Relaxed structures from a DFT study of Au on Se's site in free-standing monolayer 1T-PtSe2

They can include metastable forms and reference structures, such as a clean host or a free molecule. Learned potentials proposed many of the starting structures, and made any amorphous part.

A slab (AuPt25Se49, charge +2, net moment 1 μB), relaxed in r2SCAN+rVV10:
75
Lattice="18.4222 0 0 -9.2111 15.9541 0 0 0 19" pbc="T T F"
Se 1.84 1.065 8.062
Se 5.524 1.062 8.081
Se 9.212 1.07 8.098
Se 12.897 1.066 8.095
Se 16.576 1.069 8.07
Se 3.654 4.242 8.099
Se 14.755 4.246 8.108
Se -0.006 4.255 8.074
Se 7.361 4.257 8.106
Se 11.054 4.257 8.111
Se -1.844 7.443 8.097
Se 1.828 7.444 8.095
Se 5.509 7.447 8.109
Se 12.893 7.444 8.111
Se 9.2 7.451 8.115
Se -3.69 10.632 8.1
Se -0.008 10.637 8.102
Se 3.674 10.642 8.101
Se 11.046 10.642 8.106
Se 7.359 10.65 8.107
Se -5.527 13.829 8.082
Se -1.845 13.827 8.095
Se 1.837 13.833 8.101
Se 5.521 13.841 8.093
Se 9.208 13.861 8.098
Pt 0 0.014 9.39
Pt 3.683 0.001 9.4
Pt 7.37 0.002 9.417
Pt 11.056 0.005 9.428
Pt 14.741 0.008 9.419
Pt -1.839 3.189 9.398
Pt 1.831 3.184 9.392
Pt 5.507 3.19 9.415
Pt 9.209 3.192 9.436
Pt 12.91 3.195 9.427
Pt -0.005 6.375 9.421
Pt 3.668 6.363 9.424
Pt 7.357 6.383 9.441
Pt 11.048 6.385 9.44
Pt 14.741 6.368 9.427
Pt -1.845 9.568 9.43
Pt 1.839 9.569 9.429
Pt 5.518 9.578 9.44
Pt 9.203 9.582 9.44
Pt 12.892 9.574 9.437
Pt -7.379 12.781 9.414
Pt -3.686 12.761 9.418
Pt 0 12.763 9.429
Pt 3.686 12.769 9.428
Pt 7.378 12.787 9.422
Se 3.65 2.115 10.746
Se 7.354 2.133 10.744
Se -5.54 11.71 10.745
Se -7.376 14.927 10.744
Se -3.69 14.894 10.741
Se 11.067 2.136 10.751
Se 14.771 2.123 10.759
Se -1.823 5.292 10.759
Se 1.815 5.285 10.758
Se 5.515 5.308 10.761
Se 9.206 5.321 10.766
Se 12.898 5.317 10.762
Se -3.686 8.494 10.752
Se 0 8.496 10.757
Se 3.684 8.488 10.754
Se 7.368 8.51 10.768
Se 11.047 8.511 10.766
Se -1.844 11.696 10.756
Se 1.852 11.695 10.76
Se 5.546 11.713 10.753
Se 9.213 11.715 10.76
Se 0.003 14.895 10.755
Se 3.696 14.897 10.756
Se 7.385 14.931 10.756
Au -0.001 2.127 10.938

A slab (AuPt25Se49, charge +1), relaxed in r2SCAN+rVV10:
75
Lattice="18.4222 0 0 -9.2111 15.9541 0 0 0 19" pbc="T T F"
Se 1.842 1.064 8.072
Se 5.523 1.061 8.105
Se 9.21 1.061 8.118
Se 12.897 1.06 8.103
Se 16.579 1.063 8.07
Se 3.665 4.244 8.107
Se 14.756 4.245 8.106
Se 0 4.255 8.073
Se 7.364 4.251 8.116
Se 11.056 4.251 8.115
Se -1.838 7.445 8.105
Se 1.837 7.445 8.105
Se 5.52 7.445 8.116
Se 9.211 7.446 8.116
Se 12.901 7.445 8.116
Se -3.683 10.639 8.119
Se -0.001 10.638 8.124
Se 3.681 10.638 8.118
Se 7.367 10.642 8.114
Se 11.054 10.643 8.115
Se -5.526 13.832 8.105
Se -1.842 13.827 8.124
Se 1.84 13.826 8.123
Se 5.524 13.832 8.104
Se 9.211 13.851 8.106
Pt -0.001 0.009 9.393
Pt 3.677 0.005 9.423
Pt 7.365 0.003 9.441
Pt 11.056 0.003 9.44
Pt 14.743 0.004 9.421
Pt -1.836 3.187 9.392
Pt 1.835 3.187 9.394
Pt 5.508 3.192 9.429
Pt 9.21 3.189 9.443
Pt 12.913 3.192 9.428
Pt -3.676 6.367 9.428
Pt -0.001 6.375 9.422
Pt 3.675 6.366 9.429
Pt 7.365 6.381 9.439
Pt 11.055 6.381 9.439
Pt -5.526 9.575 9.443
Pt -1.843 9.569 9.441
Pt 1.842 9.569 9.441
Pt 5.524 9.575 9.443
Pt 9.21 9.577 9.439
Pt -7.379 12.78 9.429
Pt -3.689 12.766 9.441
Pt -0.001 12.764 9.448
Pt 3.687 12.766 9.44
Pt 7.377 12.78 9.427
Se 3.646 2.123 10.758
Se 7.353 2.138 10.755
Se 11.068 2.137 10.754
Se 14.776 2.122 10.756
Se -1.82 5.287 10.756
Se 1.818 5.288 10.757
Se 5.519 5.314 10.762
Se 9.211 5.322 10.763
Se 12.902 5.314 10.761
Se -3.686 8.491 10.755
Se -0.001 8.495 10.761
Se 3.685 8.491 10.755
Se 7.371 8.508 10.764
Se 11.05 8.508 10.763
Se -5.544 11.709 10.756
Se -1.849 11.697 10.768
Se 1.847 11.697 10.768
Se 5.543 11.709 10.754
Se 9.21 11.709 10.761
Se -7.385 14.927 10.757
Se -3.698 14.899 10.761
Se -0.001 14.898 10.767
Se 3.696 14.898 10.759
Se 7.382 14.927 10.756
Au -0.002 2.128 10.93

A slab (AuPt25Se49, net moment 1 μB), relaxed in r2SCAN+rVV10:
75
Lattice="18.4222 0 0 -9.2111 15.9541 0 0 0 19" pbc="T T F"
Se 9.21 13.695 8.029
Se 1.827 1.087 8.118
Se 5.519 1.072 8.134
Se 9.21 1.07 8.144
Se 12.901 1.072 8.134
Se 16.594 1.087 8.118
Se -0.001 4.275 8.125
Se 3.679 4.262 8.13
Se 14.739 4.263 8.129
Se 5.525 7.44 8.138
Se 9.21 7.432 8.141
Se 12.894 7.44 8.138
Se -1.841 7.454 8.136
Se 1.839 7.454 8.136
Se -3.689 10.639 8.137
Se -0.001 10.646 8.137
Se 3.686 10.639 8.137
Se 7.362 10.62 8.126
Se 11.057 10.62 8.125
Se -5.531 13.835 8.12
Se -1.844 13.838 8.136
Se 1.842 13.837 8.136
Se 5.529 13.835 8.121
Se 7.366 4.249 8.151
Se 11.053 4.249 8.15
Pt 0 0.002 9.412
Pt 3.667 0.007 9.443
Pt 14.753 0.007 9.443
Pt -1.836 3.22 9.436
Pt 1.834 3.219 9.437
Pt 7.375 12.76 9.431
Pt 11.045 12.76 9.431
Pt 7.361 0.008 9.462
Pt 11.059 0.008 9.462
Pt 5.503 3.195 9.464
Pt 9.21 3.189 9.479
Pt 12.917 3.195 9.464
Pt -3.677 6.379 9.461
Pt -0.001 6.394 9.461
Pt 3.674 6.379 9.462
Pt 7.364 6.378 9.469
Pt 11.055 6.378 9.469
Pt -5.526 9.572 9.463
Pt -1.844 9.581 9.461
Pt 1.842 9.581 9.461
Pt 5.523 9.572 9.463
Pt 9.21 9.568 9.452
Pt -3.692 12.772 9.452
Pt -0.001 12.773 9.46
Pt 3.69 12.772 9.453
Se -7.398 14.899 10.743
Se 7.396 14.899 10.743
Se 3.639 2.124 10.784
Se 7.351 2.134 10.788
Se 11.069 2.134 10.788
Se 14.781 2.124 10.784
Se -1.826 5.318 10.794
Se 1.823 5.317 10.794
Se 5.514 5.32 10.794
Se 9.21 5.321 10.798
Se 12.906 5.32 10.793
Se -3.677 8.504 10.788
Se -0.001 8.521 10.789
Se 3.674 8.503 10.788
Se 7.367 8.51 10.784
Se 11.052 8.51 10.784
Se -5.535 11.712 10.777
Se -1.848 11.71 10.781
Se 1.846 11.71 10.781
Se 5.532 11.712 10.777
Se 9.21 11.701 10.76
Se -3.7 14.898 10.777
Se -0.001 14.9 10.785
Se 3.698 14.898 10.776
Au -0.002 2.164 10.971

A slab (AuPt25Se49, charge +1), relaxed in HSE06:
75
Lattice="18.4601 0 0 -9.23 15.9869 0 0 0 19" pbc="T T F"
Se 1.843 1.067 8.065
Se 5.534 1.061 8.092
Se 9.23 1.062 8.103
Se 12.926 1.061 8.092
Se 16.616 1.067 8.065
Se 3.666 4.249 8.094
Se 14.794 4.249 8.095
Se 0 4.261 8.065
Se 7.378 4.257 8.099
Se 11.081 4.257 8.098
Se -1.841 7.46 8.092
Se 1.841 7.459 8.092
Se 5.53 7.459 8.099
Se 9.23 7.46 8.097
Se 12.93 7.459 8.098
Se -3.689 10.66 8.103
Se 0 10.659 8.11
Se 3.689 10.66 8.103
Se 7.382 10.665 8.099
Se 11.078 10.665 8.099
Se -5.537 13.861 8.093
Se -1.845 13.855 8.11
Se 1.845 13.855 8.11
Se 5.537 13.861 8.093
Se 9.23 13.885 8.095
Pt 0 0.01 9.368
Pt 3.685 0.004 9.39
Pt 7.381 0.002 9.405
Pt 11.079 0.002 9.405
Pt 14.775 0.004 9.39
Pt -1.838 3.193 9.367
Pt 1.837 3.192 9.367
Pt 5.52 3.197 9.393
Pt 9.23 3.195 9.404
Pt 12.94 3.198 9.393
Pt -3.683 6.38 9.393
Pt 0 6.388 9.389
Pt 3.684 6.38 9.393
Pt 7.381 6.393 9.399
Pt 11.079 6.393 9.399
Pt -5.536 9.593 9.404
Pt -1.846 9.589 9.405
Pt 1.846 9.588 9.405
Pt 5.536 9.593 9.404
Pt 9.23 9.595 9.399
Pt -7.393 12.804 9.394
Pt -3.695 12.791 9.405
Pt 0 12.79 9.413
Pt 3.695 12.791 9.405
Pt 7.393 12.804 9.394
Se 3.656 2.127 10.703
Se 7.369 2.143 10.695
Se 11.091 2.143 10.695
Se 14.805 2.127 10.703
Se -1.824 5.3 10.703
Se 1.823 5.3 10.703
Se 5.533 5.326 10.703
Se 9.23 5.333 10.701
Se 12.927 5.326 10.702
Se -3.695 8.508 10.695
Se 0 8.513 10.703
Se 3.694 8.508 10.696
Se 7.388 8.524 10.702
Se 11.072 8.524 10.702
Se -5.555 11.731 10.696
Se -1.852 11.72 10.71
Se 1.852 11.72 10.71
Se 5.555 11.731 10.696
Se 9.23 11.73 10.703
Se -3.704 14.928 10.704
Se 0 14.928 10.71
Se 3.704 14.928 10.704
Se -7.398 14.955 10.704
Se 7.398 14.955 10.704
Au 0 2.132 10.935

A slab (AuPt25Se49, net moment 1 μB), relaxed in HSE06:
75
Lattice="18.4601 0 0 -9.23 15.9869 0 0 0 19" pbc="T T F"
Se 9.23 13.705 8.009
Se 1.831 1.097 8.126
Se 5.531 1.074 8.132
Se 9.23 1.071 8.139
Se 12.93 1.074 8.132
Se 16.63 1.097 8.126
Se 0 4.282 8.139
Se 3.678 4.265 8.135
Se 7.38 4.254 8.146
Se 11.08 4.254 8.146
Se 14.782 4.265 8.135
Se 9.23 7.44 8.132
Se -1.842 7.466 8.136
Se 1.842 7.466 8.136
Se 5.536 7.451 8.132
Se 12.924 7.451 8.132
Se 7.376 10.634 8.114
Se 11.084 10.634 8.114
Se -3.694 10.658 8.128
Se 0 10.666 8.131
Se 3.694 10.658 8.128
Se -5.541 13.864 8.113
Se -1.847 13.866 8.129
Se 1.847 13.866 8.129
Se 5.541 13.864 8.113
Pt 3.675 0.005 9.419
Pt 7.377 0.006 9.435
Pt 11.083 0.006 9.435
Pt 14.785 0.005 9.419
Pt -1.836 3.227 9.433
Pt 1.836 3.227 9.433
Pt 5.515 3.199 9.442
Pt 12.945 3.199 9.442
Pt -3.683 6.392 9.438
Pt 0 6.408 9.444
Pt 3.683 6.392 9.438
Pt 7.38 6.388 9.441
Pt 11.08 6.388 9.441
Pt -5.536 9.589 9.433
Pt -1.846 9.601 9.434
Pt 1.846 9.601 9.434
Pt 5.535 9.589 9.433
Pt 9.23 9.582 9.418
Pt -3.698 12.797 9.422
Pt 0 12.799 9.431
Pt 3.698 12.797 9.422
Pt 7.391 12.779 9.396
Pt 11.069 12.778 9.396
Pt -9.23 15.984 9.385
Pt 9.23 3.194 9.451
Se 3.651 2.123 10.745
Se 7.368 2.137 10.739
Se 11.092 2.137 10.739
Se 14.809 2.124 10.745
Se 5.528 5.331 10.747
Se 9.23 5.331 10.749
Se 12.932 5.331 10.747
Se -3.685 8.523 10.738
Se 0 8.543 10.744
Se 3.685 8.523 10.738
Se 7.385 8.525 10.732
Se 11.075 8.525 10.732
Se -5.543 11.732 10.724
Se -1.851 11.734 10.73
Se 1.851 11.734 10.73
Se 5.543 11.732 10.724
Se 9.23 11.719 10.702
Se -7.412 14.92 10.69
Se -3.706 14.924 10.727
Se 0 14.929 10.734
Se 3.706 14.924 10.727
Se 7.413 14.92 10.69
Se -1.831 5.336 10.757
Se 1.831 5.336 10.757
Au 0 2.17 10.991

A slab (AuPt25Se49, charge -1, net moment 2 μB), relaxed in r2SCAN+rVV10:
75
Lattice="18.4222 0 0 -9.2111 15.9541 0 0 0 19" pbc="T T F"
Se 3.781 4.313 8.038
Se 14.637 4.315 8.037
Se 9.21 13.716 8.038
Se 1.827 1.074 8.112
Se 5.524 1.071 8.11
Se 9.21 1.075 8.119
Se 12.896 1.071 8.11
Se 16.594 1.075 8.112
Se -0.001 4.24 8.113
Se 7.377 4.261 8.118
Se 11.044 4.261 8.118
Se -1.846 7.445 8.11
Se 1.844 7.445 8.11
Se 9.21 7.448 8.126
Se 5.533 7.454 8.119
Se 12.887 7.454 8.118
Se -3.693 10.635 8.119
Se -0.001 10.637 8.107
Se 3.691 10.635 8.12
Se 7.367 10.629 8.118
Se 11.054 10.629 8.118
Se -5.532 13.829 8.11
Se -1.845 13.831 8.107
Se 1.843 13.831 8.107
Se 5.53 13.829 8.11
Pt 3.676 0.007 9.428
Pt 7.365 0.004 9.434
Pt 11.056 0.004 9.434
Pt 14.744 0.007 9.427
Pt 1.855 3.201 9.409
Pt 5.522 3.197 9.431
Pt 12.898 3.197 9.432
Pt 16.565 3.202 9.409
Pt -0.001 6.376 9.427
Pt 3.685 6.38 9.431
Pt 7.368 6.384 9.446
Pt 11.053 6.384 9.446
Pt 14.736 6.38 9.432
Pt -1.843 9.572 9.434
Pt 1.841 9.572 9.434
Pt 9.21 9.576 9.446
Pt -3.688 12.768 9.434
Pt -0.001 12.766 9.431
Pt 3.686 12.768 9.435
Pt 7.373 12.768 9.431
Pt 11.048 12.768 9.431
Pt 9.21 15.941 9.409
Pt 9.21 3.193 9.451
Pt -5.527 9.576 9.451
Pt 5.525 9.576 9.452
Se 3.665 2.137 10.741
Se 14.756 2.137 10.741
Se -1.84 5.301 10.741
Se 1.837 5.301 10.741
Se -7.385 14.906 10.741
Se 7.383 14.906 10.741
Se 7.352 2.121 10.772
Se 11.068 2.121 10.773
Se 5.521 5.318 10.759
Se 9.21 5.318 10.772
Se 12.9 5.318 10.76
Se -3.67 8.503 10.773
Se -0.001 8.51 10.758
Se 3.668 8.503 10.772
Se 7.366 8.513 10.772
Se 11.055 8.513 10.772
Se -5.528 11.721 10.772
Se -1.842 11.703 10.756
Se 1.841 11.703 10.756
Se 5.526 11.721 10.772
Se 9.21 11.709 10.76
Se -3.687 14.894 10.758
Se -0.001 14.893 10.756
Se 3.686 14.895 10.757
Au 0 2.13 10.963

A slab (AuPt25Se49, charge -1, net moment 2 μB), relaxed in HSE06:
75
Lattice="18.4601 0 0 -9.23 15.9869 0 0 0 19" pbc="T T F"
Se 3.798 4.325 8.028
Se 14.662 4.325 8.029
Se 9.23 13.734 8.03
Se 1.828 1.076 8.122
Se 5.536 1.071 8.104
Se 9.23 1.076 8.109
Se 12.924 1.071 8.104
Se 16.631 1.076 8.122
Se 0 4.243 8.124
Se 7.398 4.268 8.113
Se 11.062 4.268 8.113
Se -1.849 7.456 8.105
Se 1.85 7.456 8.105
Se 5.55 7.47 8.113
Se 9.23 7.461 8.119
Se 12.911 7.47 8.114
Se 7.381 10.643 8.114
Se 11.079 10.643 8.114
Se -3.701 10.653 8.11
Se 0 10.655 8.097
Se 3.701 10.653 8.11
Se -5.544 13.855 8.104
Se -1.849 13.857 8.096
Se 1.849 13.856 8.097
Se 5.544 13.854 8.105
Pt 3.685 0.004 9.403
Pt 7.381 0.001 9.403
Pt 11.078 0.001 9.403
Pt 14.774 0.004 9.403
Pt 1.864 3.208 9.393
Pt 5.539 3.202 9.402
Pt 9.23 3.196 9.424
Pt 12.921 3.202 9.403
Pt 16.596 3.208 9.394
Pt 0 6.388 9.404
Pt 3.697 6.394 9.403
Pt 7.385 6.395 9.419
Pt 11.075 6.395 9.419
Pt 14.764 6.394 9.404
Pt -5.537 9.593 9.425
Pt -1.845 9.59 9.404
Pt 1.846 9.589 9.404
Pt 5.537 9.593 9.425
Pt 9.23 9.591 9.42
Pt -3.694 12.791 9.403
Pt 0 12.79 9.398
Pt 3.694 12.791 9.404
Pt 7.387 12.786 9.404
Pt 11.073 12.786 9.403
Pt 9.229 15.965 9.392
Se 3.683 2.138 10.694
Se 7.374 2.121 10.721
Se 11.086 2.121 10.721
Se 14.777 2.137 10.695
Se -1.846 5.318 10.695
Se 1.847 5.318 10.695
Se 5.534 5.327 10.71
Se 9.23 5.327 10.725
Se 12.926 5.327 10.71
Se -3.678 8.523 10.722
Se 0 8.53 10.707
Se 3.678 8.523 10.722
Se 7.383 8.527 10.726
Se 11.078 8.527 10.725
Se -5.534 11.738 10.722
Se -1.844 11.726 10.702
Se 1.843 11.725 10.703
Se 5.534 11.738 10.722
Se 9.23 11.728 10.711
Se -7.394 14.927 10.694
Se -3.69 14.92 10.706
Se 0 14.919 10.702
Se 3.689 14.92 10.706
Se 7.393 14.926 10.694
Au 0 2.129 10.972

A slab (AuPt25Se49, charge -1), relaxed in HSE06:
75
Lattice="18.4601 0 0 -9.23 15.9869 0 0 0 19" pbc="T T F"
Se 14.63 4.347 8.003
Se 9.234 13.691 8.004
Se 1.844 1.086 8.134
Se 5.537 1.071 8.121
Se 9.228 1.075 8.117
Se 12.925 1.075 8.097
Se 16.648 1.085 8.11
Se 0.017 4.252 8.132
Se 3.724 4.281 8.096
Se 7.385 4.266 8.128
Se 11.053 4.267 8.116
Se -1.846 7.458 8.109
Se 1.85 7.458 8.12
Se 5.541 7.46 8.127
Se 9.219 7.454 8.125
Se 12.903 7.473 8.112
Se 7.376 10.636 8.116
Se 11.077 10.636 8.112
Se -3.701 10.653 8.116
Se 0.003 10.657 8.105
Se 3.699 10.652 8.116
Se -5.54 13.857 8.111
Se -1.846 13.859 8.106
Se 1.85 13.858 8.1
Se 5.547 13.853 8.097
Pt 3.688 0 9.418
Pt 7.384 0 9.416
Pt 11.084 0.004 9.404
Pt 14.785 0.009 9.388
Pt -1.846 3.215 9.382
Pt 1.87 3.212 9.431
Pt 5.528 3.194 9.429
Pt 9.228 3.195 9.432
Pt 12.92 3.207 9.395
Pt -0.003 6.392 9.417
Pt 3.684 6.388 9.428
Pt 7.378 6.391 9.434
Pt 11.071 6.394 9.421
Pt 14.758 6.399 9.398
Pt -5.539 9.592 9.428
Pt -1.845 9.592 9.409
Pt 1.846 9.592 9.416
Pt 5.535 9.591 9.432
Pt 9.227 9.587 9.421
Pt -3.692 12.791 9.41
Pt 0.003 12.792 9.405
Pt 3.699 12.795 9.404
Pt 7.391 12.782 9.395
Pt 11.074 12.778 9.399
Pt -9.215 15.979 9.383
Se 3.683 2.121 10.734
Se 7.373 2.122 10.732
Se 11.089 2.123 10.721
Se 14.79 2.145 10.673
Se -1.857 5.317 10.689
Se 1.832 5.328 10.733
Se 5.529 5.324 10.734
Se 9.229 5.326 10.734
Se 12.925 5.329 10.705
Se -3.677 8.523 10.727
Se -0.003 8.534 10.718
Se 3.678 8.522 10.732
Se 7.381 8.527 10.734
Se 11.076 8.526 10.726
Se -5.533 11.738 10.727
Se -1.842 11.726 10.708
Se 1.849 11.731 10.709
Se 5.537 11.739 10.721
Se 9.231 11.726 10.706
Se -7.4 14.917 10.69
Se -3.687 14.915 10.719
Se 0.007 14.92 10.709
Se 3.701 14.927 10.699
Se 7.406 14.933 10.673
Au 0.048 2.163 10.997

A slab (AuPt25Se49, charge -2, net moment 1 μB), relaxed in r2SCAN+rVV10:
75
Lattice="18.4222 0 0 -9.2111 15.9541 0 0 0 19" pbc="T T F"
Se 9.21 13.452 7.929
Se 3.788 4.322 8.092
Se 14.632 4.322 8.092
Se 1.809 1.092 8.176
Se 5.523 1.077 8.164
Se 9.21 1.08 8.176
Se 12.898 1.077 8.164
Se 16.612 1.092 8.176
Se -0.001 4.265 8.177
Se 7.375 4.26 8.179
Se 11.045 4.26 8.179
Se 9.21 7.434 8.179
Se -1.846 7.452 8.175
Se 1.845 7.452 8.175
Se 5.535 7.454 8.177
Se 12.886 7.454 8.177
Se -3.699 10.634 8.177
Se -0.001 10.643 8.159
Se 3.698 10.634 8.177
Se 7.369 10.616 8.155
Se 11.052 10.616 8.155
Se -5.538 13.829 8.153
Se -1.845 13.838 8.155
Se 1.844 13.838 8.155
Se 5.536 13.829 8.153
Pt -0.001 0.05 9.493
Pt 3.663 0.008 9.471
Pt 7.362 0.008 9.487
Pt 11.059 0.008 9.487
Pt 14.758 0.008 9.471
Pt -1.858 3.229 9.471
Pt 1.857 3.229 9.471
Pt 5.517 3.197 9.492
Pt 9.21 3.193 9.513
Pt 12.904 3.197 9.492
Pt -3.682 6.384 9.495
Pt -0.001 6.392 9.497
Pt 3.681 6.384 9.495
Pt 7.365 6.382 9.506
Pt 11.055 6.382 9.506
Pt -5.527 9.578 9.511
Pt -1.845 9.58 9.492
Pt 1.843 9.58 9.492
Pt 5.526 9.578 9.511
Pt 9.21 9.568 9.487
Pt 7.375 12.745 9.454
Pt 11.046 12.745 9.454
Pt -3.693 12.774 9.481
Pt -0.001 12.772 9.481
Pt 3.692 12.774 9.481
Se -7.415 14.896 10.745
Se 7.414 14.896 10.745
Se 3.654 2.135 10.791
Se 7.346 2.117 10.834
Se 11.074 2.117 10.834
Se 14.767 2.136 10.791
Se -1.837 5.318 10.812
Se 1.835 5.318 10.812
Se 5.516 5.319 10.82
Se 9.21 5.317 10.833
Se 12.905 5.319 10.82
Se -3.648 8.498 10.849
Se -0.001 8.529 10.824
Se 3.647 8.498 10.849
Se 7.366 8.516 10.823
Se 11.055 8.516 10.823
Se -5.527 11.735 10.831
Se -1.844 11.713 10.806
Se 1.843 11.713 10.806
Se 5.525 11.735 10.831
Se 9.21 11.7 10.787
Se -3.694 14.897 10.804
Se -0.001 14.896 10.808
Se 3.693 14.897 10.804
Au -0.001 2.249 11.071

A slab (AuPt25Se49, charge -2, net moment 1 μB), relaxed in r2SCAN+rVV10:
75
Lattice="18.4222 0 0 -9.2111 15.9541 0 0 0 19" pbc="T T F"
Se 14.417 4.44 7.929
Se 3.801 4.31 8.092
Se 9.222 13.7 8.094
Se 1.855 1.056 8.178
Se 5.538 1.061 8.176
Se 9.219 1.075 8.179
Se 12.906 1.068 8.152
Se 16.625 1.074 8.176
Se 0.013 4.21 8.176
Se 7.385 4.256 8.179
Se 11.04 4.263 8.156
Se -1.841 7.434 8.152
Se 1.857 7.434 8.164
Se 5.539 7.447 8.181
Se 9.205 7.449 8.181
Se 12.881 7.453 8.156
Se -3.69 10.624 8.179
Se 0.012 10.627 8.157
Se 3.703 10.625 8.177
Se 7.374 10.624 8.181
Se 11.06 10.622 8.179
Se -5.518 13.819 8.176
Se -1.832 13.821 8.161
Se 1.856 13.821 8.157
Se 5.544 13.82 8.164
Pt 11.07 -0.001 9.482
Pt 14.759 0.011 9.471
Pt -1.795 3.163 9.493
Pt 1.886 3.183 9.471
Pt 5.532 3.185 9.497
Pt 9.22 3.186 9.513
Pt 12.887 3.204 9.454
Pt 0.001 6.358 9.471
Pt 3.69 6.369 9.493
Pt 7.372 6.377 9.508
Pt 11.054 6.381 9.488
Pt 14.722 6.383 9.454
Pt -5.518 9.567 9.513
Pt -1.833 9.558 9.482
Pt 1.85 9.561 9.488
Pt 5.532 9.569 9.515
Pt 9.217 9.572 9.508
Pt -7.361 12.762 9.497
Pt -3.675 12.756 9.494
Pt 0.012 12.757 9.483
Pt 3.698 12.763 9.488
Pt 7.383 12.766 9.493
Pt -9.182 15.918 9.471
Pt -5.514 15.947 9.499
Pt -1.831 15.95 9.494
Se 14.768 2.162 10.744
Se -1.857 5.274 10.743
Se 3.685 2.12 10.813
Se 11.088 2.106 10.832
Se 1.838 5.286 10.791
Se 5.527 5.306 10.822
Se 9.221 5.31 10.825
Se 12.902 5.315 10.787
Se -3.649 8.489 10.832
Se 0.005 8.495 10.805
Se 3.669 8.492 10.835
Se 7.372 8.507 10.835
Se 11.065 8.504 10.825
Se -1.827 11.69 10.808
Se 1.851 11.695 10.809
Se 5.533 11.721 10.835
Se 9.221 11.706 10.822
Se -7.362 14.894 10.814
Se -3.663 14.878 10.826
Se 0.016 14.883 10.808
Se 3.699 14.893 10.805
Se 7.394 14.91 10.792
Se 7.345 2.098 10.851
Se -5.514 11.735 10.851
Au 0.11 2.061 11.071

A slab (AuPt25Se49, charge -1), relaxed in HSE06:
75
Lattice="18.4601 0 0 -9.23 15.9869 0 0 0 19" pbc="T T F"
Se 9.23 13.361 7.877
Se 1.81 1.115 8.221
Se 5.529 1.082 8.205
Se 9.23 1.075 8.213
Se 12.931 1.082 8.205
Se 16.651 1.115 8.221
Se 0 4.303 8.234
Se 3.69 4.276 8.207
Se 7.382 4.25 8.229
Se 11.078 4.25 8.229
Se 14.77 4.276 8.206
Se 5.539 7.447 8.211
Se 9.23 7.421 8.205
Se 12.921 7.447 8.211
Se -1.845 7.472 8.218
Se 1.845 7.473 8.218
Se 7.372 10.61 8.171
Se 11.088 10.61 8.171
Se -3.701 10.655 8.201
Se 0 10.673 8.196
Se 3.701 10.655 8.201
Se -5.548 13.863 8.17
Se -1.848 13.874 8.189
Se 1.848 13.874 8.189
Se 5.548 13.863 8.17
Pt 7.393 12.747 9.427
Pt 11.067 12.747 9.427
Pt 3.66 0.004 9.482
Pt 7.374 0.008 9.504
Pt 11.087 0.008 9.504
Pt 14.8 0.004 9.481
Pt 0 0.07 9.51
Pt 5.511 3.199 9.523
Pt 9.23 3.191 9.534
Pt 12.949 3.199 9.522
Pt -1.838 3.256 9.519
Pt 1.838 3.256 9.52
Pt -3.682 6.398 9.521
Pt 0 6.427 9.533
Pt 3.682 6.398 9.521
Pt 7.379 6.383 9.522
Pt 11.081 6.383 9.522
Pt -5.535 9.586 9.511
Pt -1.848 9.61 9.507
Pt 1.848 9.61 9.507
Pt 5.535 9.586 9.511
Pt 9.23 9.571 9.476
Pt -3.703 12.801 9.482
Pt 0 12.805 9.493
Pt 3.703 12.801 9.481
Se 9.23 11.711 10.738
Se -7.442 14.895 10.705
Se 7.442 14.896 10.705
Se 3.642 2.122 10.814
Se 7.365 2.131 10.819
Se 11.095 2.131 10.819
Se 14.818 2.122 10.814
Se 5.523 5.332 10.829
Se 9.23 5.327 10.833
Se 12.937 5.332 10.829
Se -1.831 5.362 10.849
Se 1.832 5.362 10.849
Se -3.664 8.523 10.831
Se 3.664 8.523 10.831
Se 7.385 8.526 10.802
Se 11.075 8.526 10.802
Se 0 8.566 10.824
Se -5.535 11.74 10.799
Se -1.851 11.745 10.794
Se 1.851 11.745 10.794
Se 5.535 11.74 10.799
Se -3.713 14.923 10.788
Se 0 14.929 10.801
Se 3.713 14.923 10.787
Au 0 2.287 11.123

A slab (AuPt25Se49, charge -2, net moment 1 μB), relaxed in HSE06:
75
Lattice="18.4601 0 0 -9.23 15.9869 0 0 0 19" pbc="T T F"
Se 9.229 13.393 7.887
Se 3.806 4.339 8.104
Se 14.653 4.338 8.104
Se 1.808 1.106 8.208
Se 5.535 1.084 8.176
Se 9.229 1.086 8.185
Se 12.924 1.084 8.176
Se 16.651 1.105 8.208
Se 0 4.27 8.216
Se 7.397 4.269 8.198
Se 11.061 4.269 8.198
Se 9.229 7.443 8.193
Se -1.851 7.467 8.189
Se 1.85 7.467 8.189
Se 5.552 7.471 8.194
Se 12.907 7.471 8.193
Se 7.376 10.621 8.168
Se 11.083 10.621 8.168
Se -3.708 10.654 8.183
Se -0.001 10.666 8.163
Se 3.706 10.654 8.183
Se -5.55 13.859 8.157
Se -1.85 13.869 8.158
Se 1.848 13.869 8.158
Se 5.549 13.859 8.156
Pt 7.39 12.758 9.427
Pt 11.069 12.758 9.428
Pt 3.668 0.008 9.46
Pt 7.377 0.008 9.473
Pt 11.082 0.008 9.473
Pt 14.79 0.008 9.46
Pt -0.001 0.057 9.494
Pt -1.865 3.242 9.482
Pt 1.864 3.242 9.483
Pt 5.533 3.205 9.485
Pt 9.229 3.198 9.509
Pt 12.926 3.205 9.485
Pt -3.694 6.404 9.488
Pt -0.001 6.409 9.494
Pt 3.693 6.404 9.488
Pt 7.382 6.394 9.502
Pt 11.076 6.394 9.502
Pt -5.538 9.595 9.504
Pt -1.847 9.603 9.478
Pt 1.846 9.603 9.478
Pt 5.537 9.595 9.504
Pt 9.229 9.583 9.476
Pt -3.7 12.801 9.462
Pt -0.001 12.801 9.461
Pt 3.699 12.801 9.462
Se 9.229 11.724 10.741
Se -7.431 14.912 10.698
Se 7.43 14.912 10.698
Se 3.671 2.137 10.765
Se 7.368 2.119 10.803
Se 11.091 2.119 10.802
Se 14.788 2.137 10.764
Se -1.847 5.345 10.788
Se 1.845 5.345 10.789
Se 5.527 5.332 10.794
Se 9.229 5.327 10.811
Se 12.931 5.332 10.793
Se -3.658 8.528 10.816
Se 3.656 8.528 10.816
Se 7.382 8.534 10.797
Se 11.076 8.534 10.797
Se -0.001 8.556 10.79
Se -1.845 11.742 10.767
Se 1.844 11.742 10.767
Se -5.529 11.755 10.796
Se 5.528 11.755 10.795
Se -3.699 14.924 10.766
Se -0.001 14.924 10.77
Se 3.698 14.924 10.765
Au -0.001 2.277 11.113
